Relaxed structures from a DFT study of an O vacancy near the interface of HfO2/SiO2 on Si0.75Ge0.25(001) strained to Si

They can include metastable forms and reference structures, such as a clean host or a free molecule. Learned potentials proposed many of the starting structures, and made any amorphous part.

A reaction's end (Ge22H6Hf33O130Si100), relaxed in r2SCAN:
291
Lattice="10.8885 0 0 0 10.8885 0 1.0626 -0.3853 38.1647" pbc="T T T"
O 2.836 2.77 0.086
O 8.303 8.14 0.129
Si 4.046 3.864 0.222
Si 9.472 9.272 0.196
Si 1.589 1.751 0.328
Si 1.993 7.059 0.293
Si 4.061 9.394 0.276
Si 7.199 6.982 0.396
Si 7.498 1.802 0.486
Si 9.137 3.573 0.483
Ge 2.821 0.06 1.541
Si 0.237 8.139 1.498
Si 8.512 0.053 1.634
Si 5.672 2.776 1.608
Si 3.067 5.51 1.637
Ge 5.581 8.184 1.622
Ge 8.296 5.392 1.729
Ge 0.06 2.757 1.762
Si 4.286 1.379 2.936
Ge 1.549 4.216 2.992
Si 9.798 6.793 2.959
Si 1.512 9.526 2.967
Ge 7.01 9.617 2.964
Si 6.909 4.097 3.132
Si 4.329 6.813 3.108
Si 9.759 1.299 3.173
Ge 8.389 8.162 4.344
Si 5.604 0.044 4.37
Ge 2.921 2.74 4.353
Si 8.338 2.718 4.425
Si 0.192 5.511 4.431
Si 2.903 8.205 4.367
Si 0.251 -0.04 4.467
Si 5.645 5.48 4.512
Si 6.966 1.372 5.748
Si 1.578 1.374 5.803
Si 4.248 4.112 5.775
Si 9.725 4.101 5.779
Si 7.031 6.837 5.83
Si 1.555 6.859 5.75
Si 9.728 9.524 5.764
Si 4.274 9.555 5.767
Ge 8.345 0.005 7.128
Ge 5.6 2.725 7.134
Si 2.955 0.049 7.167
Si 0.199 2.739 7.161
Ge 2.895 5.486 7.152
Si 8.402 5.476 7.174
Si 5.641 8.203 7.171
Ge 11.054 8.155 7.161
Si 9.721 1.37 8.52
Si 1.537 4.115 8.547
Ge 6.984 4.121 8.537
Si 4.294 6.823 8.544
Ge 1.549 9.573 8.536
Si 4.283 1.385 8.581
Si 9.717 6.809 8.599
Si 6.996 9.549 8.563
Si 11.019 0.006 9.911
Si 5.681 0.051 9.933
Ge 8.337 2.69 9.943
Si 2.942 2.804 9.903
Si 5.614 5.471 9.937
Si 11.098 5.464 9.95
Si 8.345 8.189 9.939
Ge 2.928 8.175 9.952
Si 1.541 1.403 11.125
Si 9.694 4.113 11.248
Si 6.964 6.83 11.278
Si 4.343 9.576 11.255
Si 6.983 1.355 11.424
Si 4.301 4.125 11.369
Si 1.547 6.817 11.365
Si 9.673 9.546 11.354
Ge 2.941 0.106 12.497
Ge 11.045 2.678 12.523
Si 2.991 5.55 12.735
Ge 8.324 5.457 12.655
Ge 5.638 8.203 12.709
Si 11.045 8.181 12.711
Si 8.309 -0.042 12.815
Si 5.657 2.766 12.798
Ge 1.542 4.092 13.876
Si 1.618 9.604 13.869
Si 9.749 1.337 14.028
Si 4.27 1.333 14.064
Si 9.656 6.831 14.089
Si 7 4.156 14.201
Si 4.275 6.932 14.222
Ge 6.98 9.466 14.35
Si 2.624 2.511 15.203
Si 10.894 5.228 15.23
Si 0.517 0.216 15.265
Si 8.72 2.966 15.324
Si 3.205 8.774 15.369
Si 5.02 10.416 15.399
Si 6.076 5.992 15.453
Si 7.985 7.597 15.598
O 1.548 1.4 15.738
O 9.827 4.093 15.811
H 0.778 5.856 16.322
O 3.104 3.312 16.532
O 8.239 2.149 16.662
O 11.098 10.297 16.66
H 5.283 -0.04 16.805
O 2.373 8.675 16.821
O 5.415 5.711 16.954
O 8.581 7.802 17.153
Si 1.155 9.403 17.648
O 6.591 3.627 17.925
Si 7.932 2.73 18.144
Si 2.667 3.393 18.087
O 1.154 4.01 18.24
Si 5.437 4.704 18.216
O 10.064 5.88 18.18
Si 9.658 7.438 18.338
O 11.022 8.308 18.268
O 9.316 3.436 18.638
O 2.745 1.921 18.735
O 3.939 4.256 18.665
H 5.77 8.552 18.723
Si 10.573 4.476 18.826
O 1.839 10.307 18.808
O 7.429 1.609 19.162
H 5.581 7.079 19.329
O 5.365 8.047 19.439
O 6.017 5.544 19.488
Si 2.067 0.787 19.666
O 8.929 7.696 19.79
O 0.605 1.383 20.068
O 6.71 10.18 20.166
Si 7.564 0.637 20.441
O 10.769 4.714 20.399
O 9.164 0.344 20.561
O 2.933 0.543 21.002
Si 6.413 5.136 21.031
Si 10.425 1.08 21.22
O 7.855 4.478 21.25
Si 9.158 7.979 21.381
Hf 5.965 8.804 21.382
O 5.282 4.104 21.59
O 6.367 6.614 21.707
O 10.342 8.933 21.722
O 7.126 1.282 21.843
O 3.292 5.75 21.824
Hf 9.745 4.475 22.013
O 10.063 2.435 22.103
O 9.299 6.574 22.238
O 4.179 8.226 22.177
O 7.81 8.558 22.183
O 2.845 3.123 22.307
O 1.569 7.687 22.29
Si 3.89 4.336 22.356
O 11.05 0.269 22.477
Si 3.021 7.159 22.563
O 5.322 10.337 22.701
Hf 3.169 0.994 22.928
O 11.315 4.829 23.316
Hf 0.684 9.213 23.265
Hf 7.567 6.638 23.517
O 2.56 9.947 23.454
Hf 6.56 0.841 23.688
O 4.893 1.968 23.746
O 1.61 1.786 23.893
O 3.84 4.568 24.011
O 6.477 4.985 23.979
Hf 10.446 1.514 24.125
O 8.87 4.852 24.116
O 8.425 1.961 24.195
O 3.329 7.154 24.233
Hf 1.848 3.798 24.337
O 5.881 7.582 24.259
Hf 4.454 9.17 24.258
O 11.47 7.802 24.805
Hf 10.434 6.015 24.911
O 10.635 10.564 24.881
O 8.739 7.442 24.961
O 6.245 10.113 25.013
O 3.736 0.314 25.208
Hf 7.514 3.583 25.173
Hf 5.039 5.888 25.158
O 11.005 3.053 25.413
O 6.573 1.641 25.7
O 1.376 5.452 25.651
Hf 4.538 2.179 25.876
O 2.715 2.993 26.067
O 5.593 3.984 26.093
Hf 2.161 7.294 26.166
O 3.711 8.754 26.17
O 6.71 6.235 26.493
O 3.764 5.998 26.68
O 8.603 9.744 26.686
O 9.782 5.968 26.781
Hf 6.818 -0.27 26.891
Hf 10.524 10.394 26.939
O 1.455 0.75 26.994
Hf 8.295 7.562 26.953
O 1.276 9.09 27.023
Hf 3.023 10.448 27.047
O 7.997 3.725 27.069
O 9.927 1.427 27.181
Hf 0.94 2.691 27.317
O 4.688 0.863 27.51
O 6.483 8.796 27.707
Hf 6.51 4.884 28.059
O 1.952 6.884 28.237
O 9.969 7.916 28.188
O 7.264 1.097 28.339
O 10.386 3.881 28.363
Hf 8.875 2.458 28.53
O 2.237 3.769 28.484
O 4.903 3.64 28.618
Hf 3.379 5.449 28.658
O 8.02 6.141 28.722
Hf 9.952 5.823 28.916
O 5.225 6.363 29.013
O 2.772 9.696 29.013
O 10.621 10.309 29.026
Hf 0.834 8.484 29.131
Hf 5.595 1.843 29.357
O 0.925 1.838 29.503
Hf 5.759 8.308 29.541
O 7.298 3.431 29.56
O 5.404 10.462 29.824
O 3.725 1.48 30.055
O 11.069 6.909 30.275
O 9.276 1.848 30.429
Hf 2.355 2.942 30.359
O 2.903 5.086 30.546
O 7.378 8.192 30.517
Hf 10.897 0.462 30.737
Hf 3.594 10.335 30.672
O 9.534 4.636 30.895
O 4.394 8.443 31.042
O 0.924 9.335 31.039
O 5.848 2.472 31.396
Hf 7.925 3.212 31.547
O 1.944 0.83 31.759
O 1.05 3.66 31.812
Si 10.572 4.476 32.114
Si 7.707 8.38 32.087
O 3.497 3.351 32.231
O 7.067 4.898 32.222
Hf 11.16 7.841 32.291
O 9.879 0.062 32.432
O 2.386 7.185 32.417
O 9.167 7.816 32.353
O 7.458 9.924 32.472
Hf 2.508 5.156 32.616
Si 4.829 2.572 32.669
O 7.806 1.678 32.788
O 11.228 5.786 32.781
O 6.494 7.562 32.898
O 3.207 9.811 32.858
O 4.258 1.091 33.049
Si 8.407 0.217 33.077
Si 2.745 0.449 33.146
O 4.718 5.916 33.093
Hf 4.049 7.925 33.11
O 9.749 3.56 33.213
Si 6.368 5.91 33.234
O 5.437 3.296 34.002
O 11.192 8.698 34.084
O 1.918 0.758 34.464
O 2.432 5.164 34.581
O 7.179 5.815 34.649
O 8.261 0.038 34.703
Si 9.97 3.411 34.872
O 3.412 7.579 34.971
O 11.498 2.863 35.21
O 8.779 2.483 35.417
O 9.63 4.891 35.415
O 9.253 7.447 35.392
O 3.48 2.521 35.483
Si 5.107 2.775 35.527
Si 10.752 8.116 35.514
Si 1.947 1.942 35.58
Si 8.481 6.038 35.606
Si 2.433 6.42 35.596
Si 7.797 1.214 35.709
O 6.184 1.541 35.665
O 11.814 6.954 35.881
O 5.441 3.772 36.779
O 10.808 9.193 36.764
O 1.849 1.255 37.046
O 2.84 5.849 37.069
O 7.864 5.968 37.108
O 8.115 0.752 37.216
H 5.774 9.584 37.234
H 10.702 3.625 37.332
O 4.006 7.913 37.969

A reaction's end (Ge22H6Hf33O130Si100), relaxed in r2SCAN:
291
Lattice="10.8885 0 0 0 10.8885 0 1.0626 -0.3853 38.1647" pbc="T T T"
O 2.847 2.757 0.079
O 8.315 8.127 0.13
Si 4.052 3.855 0.228
Si 9.48 9.263 0.208
Si 1.596 1.742 0.329
Si 2 7.05 0.296
Si 4.072 9.382 0.286
Si 7.208 6.973 0.406
Si 7.504 1.794 0.491
Si 9.145 3.563 0.49
Ge 2.828 0.049 1.547
Si 0.246 8.128 1.507
Si 8.515 0.042 1.641
Si 5.679 2.765 1.615
Si 3.071 5.498 1.643
Ge 5.59 8.172 1.635
Ge 8.306 5.38 1.738
Ge 0.069 2.745 1.769
Si 4.296 1.366 2.946
Ge 1.56 4.2 3.003
Si 9.81 6.778 2.97
Si 1.523 9.513 2.978
Ge 7.021 9.604 2.978
Si 6.92 4.082 3.142
Si 4.337 6.798 3.116
Si 9.769 1.284 3.181
Si 5.614 0.031 4.383
Ge 2.933 2.726 4.366
Si 8.349 2.703 4.437
Si 0.204 5.495 4.444
Ge 8.402 8.147 4.356
Si 2.914 8.19 4.379
Si 5.654 5.465 4.52
Si 0.26 10.833 4.478
Si 1.59 1.356 5.815
Si 6.978 1.357 5.764
Si 4.263 4.097 5.789
Si 9.738 4.083 5.793
Si 1.569 6.842 5.766
Si 7.042 6.819 5.84
Si 4.287 9.538 5.781
Si 9.741 9.506 5.78
Ge 8.357 -0.014 7.146
Si 2.967 0.032 7.181
Si 0.213 2.719 7.176
Ge 5.614 2.711 7.152
Ge 2.913 5.47 7.17
Si 8.413 5.459 7.187
Ge 11.065 8.135 7.178
Si 5.656 8.185 7.184
Si 9.737 1.348 8.538
Si 4.298 1.367 8.597
Si 1.556 4.093 8.56
Ge 7 4.105 8.558
Si 4.315 6.806 8.565
Si 9.727 6.787 8.616
Si 7.012 9.525 8.581
Ge 1.563 9.553 8.551
Si 5.694 0.028 9.947
Si 11.035 -0.018 9.931
Si 2.956 2.784 9.923
Ge 8.357 2.671 9.961
Si 11.11 5.434 9.96
Si 5.637 5.459 9.966
Ge 2.946 8.16 9.968
Si 8.36 8.166 9.965
Si 1.555 1.381 11.146
Si 9.716 4.085 11.275
Si 6.986 6.816 11.32
Si 4.359 9.561 11.278
Si 7.003 1.328 11.434
Si 4.319 4.104 11.386
Si 1.558 6.791 11.362
Si 9.694 9.521 11.382
Ge 2.956 0.093 12.524
Ge 11.057 2.638 12.557
Ge 8.356 5.431 12.687
Si 2.989 5.526 12.738
Ge 5.651 8.197 12.742
Si 11.079 8.152 12.73
Si 8.335 -0.054 12.838
Si 5.676 2.732 12.807
Ge 1.571 4.048 13.895
Si 1.646 9.576 13.896
Si 4.291 1.317 14.093
Si 9.78 1.291 14.089
Si 9.719 6.786 14.118
Si 7.026 4.107 14.199
Si 4.258 6.911 14.217
Ge 7.004 9.475 14.375
H 7.021 6.794 14.569
Si 2.642 2.482 15.246
Si 0.556 0.153 15.326
Si 8.731 2.941 15.341
Si 10.936 5.178 15.256
Si 3.264 8.756 15.367
Si 5.05 10.41 15.426
Si 5.958 5.848 15.452
Si 8.197 7.755 15.666
O 1.573 1.358 15.767
O 9.843 4.064 15.841
H 0.822 5.799 16.352
O 3.058 3.286 16.594
O 7.054 6.761 16.591
O 8.172 2.172 16.675
O 11.213 10.227 16.74
H 5.285 -0.048 16.835
O 5.101 5.343 16.805
O 2.5 8.628 16.849
O 9.009 8.125 17.096
H 7.012 6.739 17.56
Si 1.313 9.354 17.704
Si 2.576 3.381 18.13
O 6.442 3.509 18.059
Si 7.843 2.701 18.165
O 1.047 3.964 18.232
Si 5.284 4.627 18.229
O 10.026 5.918 18.156
Si 9.838 7.52 18.358
O 11.281 8.238 18.436
O 9.195 3.482 18.657
O 2.685 1.918 18.782
O 3.803 4.243 18.792
Si 10.485 4.49 18.801
O 2.007 10.266 18.846
O 7.451 1.484 19.128
O 5.97 5.591 19.367
Si 2.071 0.754 19.698
O 9.008 7.751 19.77
O 11.445 1.247 20.045
O 6.646 10.062 20.14
Si 7.522 0.532 20.416
O 10.718 4.736 20.372
O 9.116 0.235 20.601
Si 6.38 5.206 20.905
O 2.925 0.565 21.052
Si 10.377 1.019 21.21
O 7.818 4.544 21.199
Si 9.19 7.995 21.37
O 5.266 4.184 21.533
Hf 5.98 8.809 21.486
O 6.371 6.674 21.617
O 10.36 8.953 21.741
O 7.068 1.198 21.808
O 3.228 5.762 21.806
O 10.015 2.411 22.042
Hf 9.701 4.457 21.973
O 4.125 8.235 22.023
O 9.311 6.578 22.215
O 7.85 8.571 22.203
O 2.858 3.138 22.313
Si 3.883 4.373 22.323
O 1.53 7.694 22.314
O 11.027 0.277 22.498
Si 2.997 7.187 22.52
O 5.358 10.294 22.741
Hf 3.153 1.031 22.954
O 11.28 4.804 23.289
Hf 0.679 9.234 23.285
Hf 7.574 6.635 23.464
O 2.57 9.952 23.457
Hf 6.57 0.847 23.7
O 4.904 1.969 23.749
O 1.583 1.814 23.878
O 3.838 4.61 23.982
O 6.46 5.011 23.954
Hf 10.427 1.541 24.109
O 8.849 4.861 24.088
O 8.4 1.985 24.157
O 3.336 7.211 24.196
O 5.869 7.619 24.161
Hf 1.845 3.828 24.314
Hf 4.421 9.196 24.287
O 11.445 7.826 24.82
Hf 10.421 6.025 24.878
O 8.715 7.441 24.927
O 10.626 10.605 24.891
O 6.217 10.14 25.047
Hf 5.032 5.925 25.123
O 3.715 0.335 25.213
Hf 7.494 3.608 25.156
O 10.995 3.074 25.407
O 1.374 5.478 25.607
O 6.578 1.666 25.707
Hf 4.54 2.198 25.887
O 2.714 3.011 26.041
O 5.581 4.013 26.067
Hf 2.146 7.311 26.16
O 3.71 8.767 26.188
O 6.69 6.27 26.464
O 3.752 6.017 26.651
O 8.598 9.761 26.673
O 9.782 5.989 26.752
Hf 6.813 -0.253 26.914
Hf 8.292 7.579 26.927
Hf 10.516 10.417 26.943
O 1.453 0.772 27
O 7.989 3.752 27.05
O 1.274 9.116 27.022
Hf 3.014 10.467 27.063
O 9.921 1.45 27.185
Hf 0.933 2.711 27.303
O 4.689 0.876 27.509
O 6.491 8.806 27.71
Hf 6.502 4.909 28.032
O 1.936 6.894 28.219
O 9.967 7.935 28.169
O 7.265 1.124 28.345
O 10.385 3.91 28.349
Hf 8.871 2.492 28.528
O 2.239 3.779 28.466
O 4.903 3.649 28.583
Hf 3.37 5.463 28.638
O 8.014 6.166 28.69
Hf 9.947 5.85 28.901
O 5.217 6.375 28.993
O 2.763 9.713 29.022
O 10.612 10.326 29.026
Hf 0.825 8.504 29.131
Hf 5.596 1.872 29.356
O 0.917 1.86 29.498
Hf 5.761 8.314 29.541
O 7.292 3.465 29.551
O 5.408 10.472 29.811
O 3.726 1.498 30.046
Hf 2.351 2.959 30.35
O 11.061 6.928 30.264
O 9.271 1.875 30.421
O 2.904 5.1 30.526
O 7.375 8.187 30.522
Hf 10.893 0.482 30.737
Hf 3.607 10.353 30.673
O 9.53 4.659 30.885
O 4.398 8.458 31.039
O 0.907 9.352 31.039
O 5.844 2.5 31.388
Hf 7.922 3.236 31.545
O 1.941 0.847 31.751
O 1.048 3.681 31.799
Si 10.569 4.495 32.105
Si 7.703 8.394 32.091
O 3.494 3.37 32.222
O 7.068 4.921 32.223
Hf 11.156 7.86 32.298
O 9.874 0.087 32.427
O 2.386 7.203 32.409
O 9.164 7.834 32.357
O 7.455 9.943 32.456
Hf 2.506 5.174 32.608
Si 4.826 2.592 32.666
O 7.797 1.697 32.776
O 11.226 5.804 32.772
O 3.206 9.827 32.849
O 6.492 7.582 32.909
O 4.257 1.106 33.029
Si 8.399 0.237 33.07
Si 2.742 0.466 33.14
O 4.717 5.933 33.088
Hf 4.046 7.94 33.114
O 9.748 3.575 33.203
Si 6.367 5.928 33.24
O 5.433 3.309 34
O 11.189 8.709 34.089
O 1.919 0.769 34.458
O 2.433 5.176 34.569
O 8.253 0.05 34.693
O 7.176 5.826 34.654
Si 9.97 3.42 34.867
O 3.407 7.589 34.968
O 11.499 2.872 35.203
O 8.78 2.49 35.404
O 9.629 4.899 35.408
O 9.251 7.455 35.394
O 3.48 2.53 35.476
Si 5.107 2.784 35.529
Si 10.75 8.122 35.521
Si 1.948 1.95 35.581
Si 8.48 6.045 35.612
Si 2.431 6.425 35.595
Si 7.798 1.223 35.707
O 6.185 1.55 35.657
O 11.812 6.954 35.873
O 5.442 3.775 36.783
O 10.813 9.191 36.773
O 1.853 1.259 37.043
O 2.84 5.85 37.064
O 7.869 5.965 37.114
O 8.121 0.758 37.211
H 5.788 9.57 37.245
H 10.703 3.612 37.335
O 4.02 7.899 37.972

A reaction's end (Ge22H6Hf33O130Si100), relaxed in HSE06:
291
Lattice="10.8885 0 0 0 10.8885 0 1.0626 -0.3853 38.1647" pbc="T T T"
O 2.838 2.758 0.112
Si 4.044 3.85 0.236
O 8.307 8.134 0.156
Si 9.475 9.262 0.21
Si 1.593 1.738 0.341
Si 1.995 7.06 0.298
Si 4.061 9.391 0.288
Si 7.2 6.979 0.409
Si 7.493 1.794 0.505
Si 9.127 3.56 0.504
Si 0.239 8.132 1.509
Si 8.511 0.043 1.643
Ge 2.822 0.053 1.559
Si 5.67 2.769 1.625
Si 3.066 5.504 1.64
Ge 5.578 8.177 1.634
Ge 8.294 5.384 1.743
Ge 0.057 2.747 1.771
Si 4.287 1.371 2.949
Ge 1.547 4.212 2.994
Si 9.801 6.785 2.966
Si 1.51 9.518 2.979
Ge 7.009 9.611 2.972
Si 6.906 4.089 3.144
Si 4.327 6.802 3.116
Si 9.758 1.287 3.181
Ge 8.389 8.153 4.346
Si 5.604 0.037 4.377
Ge 2.919 2.735 4.356
Si 8.338 2.711 4.428
Si 0.191 5.503 4.435
Si 2.903 8.197 4.371
Si 5.643 5.473 4.52
Si 0.25 10.841 4.474
Si 6.965 1.366 5.748
Si 1.554 6.852 5.75
Si 1.577 1.368 5.806
Si 4.246 4.106 5.778
Si 9.725 4.093 5.78
Si 7.031 6.83 5.833
Si 4.274 9.547 5.77
Si 9.727 9.516 5.766
Ge 8.344 -0.001 7.126
Ge 5.599 2.718 7.133
Si 2.955 0.044 7.165
Si 0.198 2.733 7.161
Ge 2.893 5.48 7.152
Si 8.403 5.469 7.173
Ge 11.054 8.147 7.16
Si 5.641 8.197 7.17
Si 9.722 1.364 8.516
Si 1.536 4.108 8.544
Ge 6.984 4.114 8.534
Si 4.295 6.818 8.54
Ge 1.549 9.568 8.533
Si 4.282 1.378 8.58
Si 9.717 6.801 8.597
Si 6.995 9.543 8.559
Si 5.681 0.046 9.927
Si 11.017 0.001 9.904
Ge 8.338 2.682 9.938
Si 2.941 2.8 9.897
Si 5.612 5.465 9.929
Si 11.1 5.458 9.944
Ge 2.929 8.17 9.947
Si 8.345 8.184 9.93
Si 1.54 1.398 11.112
Si 9.696 4.108 11.238
Si 4.347 9.571 11.248
Si 6.962 6.827 11.262
Si 9.672 9.541 11.344
Si 6.982 1.347 11.418
Si 4.301 4.12 11.359
Si 1.548 6.811 11.357
Ge 2.942 0.103 12.484
Ge 11.044 2.67 12.512
Ge 8.322 5.455 12.635
Si 2.997 5.549 12.724
Ge 5.642 8.197 12.697
Si 11.044 8.176 12.696
Si 8.309 -0.049 12.804
Si 5.655 2.762 12.785
Ge 1.545 4.09 13.858
Si 1.618 9.598 13.852
Si 9.745 1.33 14.017
Si 4.271 1.329 14.051
Si 9.653 6.827 14.069
Si 6.999 4.157 14.176
Si 4.28 6.93 14.212
Ge 6.984 9.457 14.337
Si 0.519 0.209 15.244
Si 2.623 2.505 15.188
Si 10.887 5.222 15.204
Si 8.712 2.966 15.302
Si 3.209 8.773 15.347
Si 6.084 5.988 15.437
Si 5.022 10.408 15.375
Si 7.993 7.593 15.585
O 1.546 1.394 15.704
O 9.818 4.092 15.774
H 0.76 5.848 16.305
O 3.089 3.299 16.523
O 8.221 2.164 16.642
O 11.112 10.297 16.643
H 5.283 -0.052 16.783
O 2.387 8.681 16.802
O 5.433 5.691 16.936
O 8.599 7.798 17.134
Si 1.17 9.407 17.629
O 6.584 3.617 17.95
Si 7.934 2.731 18.131
Si 2.659 3.395 18.076
O 1.153 4.019 18.234
Si 5.436 4.702 18.208
O 10.08 5.892 18.178
O 11.037 8.314 18.247
Si 9.673 7.447 18.325
O 9.315 3.45 18.608
O 3.934 4.259 18.64
O 2.73 1.931 18.735
H 5.703 8.566 18.709
Si 10.572 4.481 18.817
O 1.852 10.311 18.789
O 7.46 1.593 19.143
H 5.543 7.092 19.315
O 5.328 8.055 19.433
O 5.996 5.553 19.48
Si 2.061 0.786 19.656
O 8.953 7.713 19.777
O 0.592 1.358 20.058
O 6.701 10.182 20.154
Si 7.562 0.631 20.43
O 10.752 4.7 20.39
O 9.157 0.33 20.572
O 2.926 0.554 20.991
Si 6.398 5.146 21.022
Si 10.419 1.071 21.217
O 7.837 4.488 21.248
Si 9.158 7.978 21.372
Hf 5.957 8.807 21.372
O 5.268 4.121 21.588
O 6.354 6.619 21.701
O 7.117 1.28 21.827
O 3.282 5.763 21.835
O 10.334 8.924 21.75
Hf 9.73 4.474 22.005
O 10.058 2.429 22.092
O 9.287 6.569 22.221
O 4.181 8.232 22.186
O 7.804 8.549 22.161
O 2.842 3.14 22.314
O 1.575 7.703 22.297
Si 3.883 4.352 22.361
O 11.044 0.269 22.476
Si 3.021 7.172 22.571
O 5.335 10.328 22.702
Hf 3.155 1.004 22.917
O 11.292 4.821 23.317
Hf 0.686 9.222 23.273
Hf 7.559 6.642 23.507
O 2.566 9.96 23.451
Hf 6.556 0.848 23.676
O 4.879 1.957 23.737
O 1.6 1.8 23.878
O 3.837 4.579 24.012
O 6.473 4.995 23.988
Hf 10.443 1.526 24.115
O 8.859 4.86 24.109
O 8.418 1.973 24.189
O 3.328 7.166 24.238
Hf 1.842 3.808 24.339
O 5.879 7.584 24.264
Hf 4.455 9.179 24.261
O 11.465 7.81 24.809
Hf 10.425 6.022 24.905
O 10.637 10.585 24.883
O 8.732 7.435 24.955
O 6.245 10.129 25.014
O 3.732 0.316 25.22
Hf 7.506 3.592 25.178
Hf 5.038 5.892 25.167
O 11.008 3.05 25.415
O 1.369 5.464 25.636
O 6.565 1.655 25.682
Hf 4.531 2.177 25.864
O 2.709 2.996 26.059
O 5.587 3.988 26.098
Hf 2.158 7.3 26.169
O 3.702 8.763 26.17
O 6.705 6.24 26.502
O 3.755 6.007 26.683
O 8.609 9.748 26.685
O 9.778 5.977 26.777
Hf 6.826 -0.262 26.889
Hf 10.53 10.408 26.941
O 1.458 0.755 27.005
Hf 8.297 7.562 26.952
O 1.276 9.099 27.03
O 7.985 3.729 27.076
Hf 3.023 10.451 27.058
O 9.933 1.437 27.196
Hf 0.938 2.693 27.321
O 4.688 0.879 27.507
O 6.495 8.811 27.714
Hf 6.511 4.894 28.067
O 1.947 6.886 28.235
O 9.971 7.91 28.189
O 7.259 1.111 28.331
O 10.383 3.889 28.363
Hf 8.871 2.469 28.535
O 2.238 3.768 28.486
O 4.907 3.659 28.636
Hf 3.378 5.452 28.66
O 8.023 6.149 28.721
Hf 9.954 5.833 28.912
O 5.218 6.379 29.013
O 2.774 9.698 29.024
O 10.623 10.308 29.024
Hf 0.832 8.488 29.132
Hf 5.593 1.851 29.358
O 0.923 1.845 29.518
Hf 5.765 8.321 29.546
O 7.297 3.433 29.57
O 5.4 10.469 29.815
O 3.728 1.487 30.06
O 11.066 6.914 30.275
O 9.266 1.843 30.426
Hf 2.356 2.949 30.364
O 2.893 5.083 30.544
O 7.379 8.209 30.529
Hf 10.892 0.462 30.737
Hf 3.6 10.346 30.678
O 9.543 4.62 30.919
O 0.909 9.335 31.04
O 4.41 8.463 31.054
O 5.855 2.466 31.406
Hf 7.928 3.212 31.556
O 1.946 0.823 31.762
O 1.065 3.661 31.828
Si 10.585 4.469 32.132
Si 7.716 8.389 32.094
O 3.512 3.363 32.224
O 7.074 4.895 32.244
Hf 11.164 7.84 32.296
O 9.883 0.071 32.436
O 2.399 7.189 32.422
O 9.174 7.824 32.351
O 7.47 9.929 32.49
Hf 2.518 5.163 32.619
Si 4.831 2.573 32.673
O 7.821 1.683 32.798
O 11.242 5.787 32.776
O 6.511 7.566 32.906
O 3.213 9.817 32.861
O 4.25 1.096 33.046
Si 8.418 0.223 33.089
O 4.736 5.931 33.103
Hf 4.059 7.931 33.116
Si 2.743 0.45 33.15
O 9.777 3.56 33.242
Si 6.383 5.918 33.246
O 5.428 3.285 34.013
O 11.188 8.689 34.093
O 1.92 0.762 34.467
O 2.444 5.18 34.582
O 8.272 0.043 34.713
O 7.192 5.824 34.66
Si 9.986 3.407 34.898
O 3.426 7.589 34.977
O 11.511 2.86 35.244
O 8.799 2.474 35.434
O 9.629 4.881 35.441
O 9.268 7.436 35.41
O 3.488 2.504 35.501
Si 5.111 2.762 35.538
Si 10.762 8.112 35.525
Si 1.956 1.929 35.598
Si 8.489 6.036 35.623
Si 2.449 6.43 35.599
Si 7.809 1.214 35.72
O 6.199 1.54 35.666
O 11.834 6.962 35.888
O 5.441 3.749 36.796
O 10.811 9.181 36.781
O 1.865 1.233 37.057
O 2.851 5.859 37.072
O 7.866 5.973 37.12
O 8.112 0.757 37.23
H 5.774 9.581 37.248
H 10.683 3.608 37.35
O 4.001 7.918 37.987
